Relaxed surfaces of HfTi2N3 (P-3m1)

Miller indices refer to the conventional cell with roughly a = 3.1 Å, c = 7.5 Å. A slab's termination, or an adsorbate's site, needn't be the most stable one. Unless it was free, the lattice is the bulk crystal's, which may come from another functional.

A (01-13) slab (6 Hf, 18 N and 12 Ti atoms), relaxed in r2SCAN with the first 14 atoms held:
36
Lattice="3.0816 0 0 -1.5408 10.9499 0 0 0 25.6159" pbc="T T F"
N 0 9.404 10.833
Ti 1.541 7.9 11.141
N 0 6.451 11.391
Ti 1.541 5.001 11.64
N 0 3.497 11.948
Hf 1.541 1.951 12.301
N 0 0.405 12.654
Ti 0 9.851 12.962
N 1.541 8.402 13.211
Ti 0 6.952 13.461
N 1.541 5.449 13.769
Hf 0 3.903 14.122
N 1.541 2.357 14.475
Ti 0 0.853 14.782
N 0 2.557 7.739
Ti 1.541 3.871 7.727
Ti 1.541 1.117 8.185
N 1.541 10.523 8.27
Hf 0 9 8.712
N 1.541 7.474 8.948
Ti 0 6.068 9.36
N 1.541 4.533 9.574
Ti 0 3.044 9.885
N 1.541 1.542 10.168
Hf 0 0.002 10.489
N 0 10.346 15.001
Ti 1.541 8.91 15.252
N 0 7.385 15.686
Hf 1.541 5.768 16.213
N 0 4.241 16.295
Ti 1.541 2.692 16.457
N 0 1.35 16.888
Ti 0 10.868 16.937
N 1.541 9.483 17.426
Hf 0 7.932 17.757
N 1.541 6.61 18.038
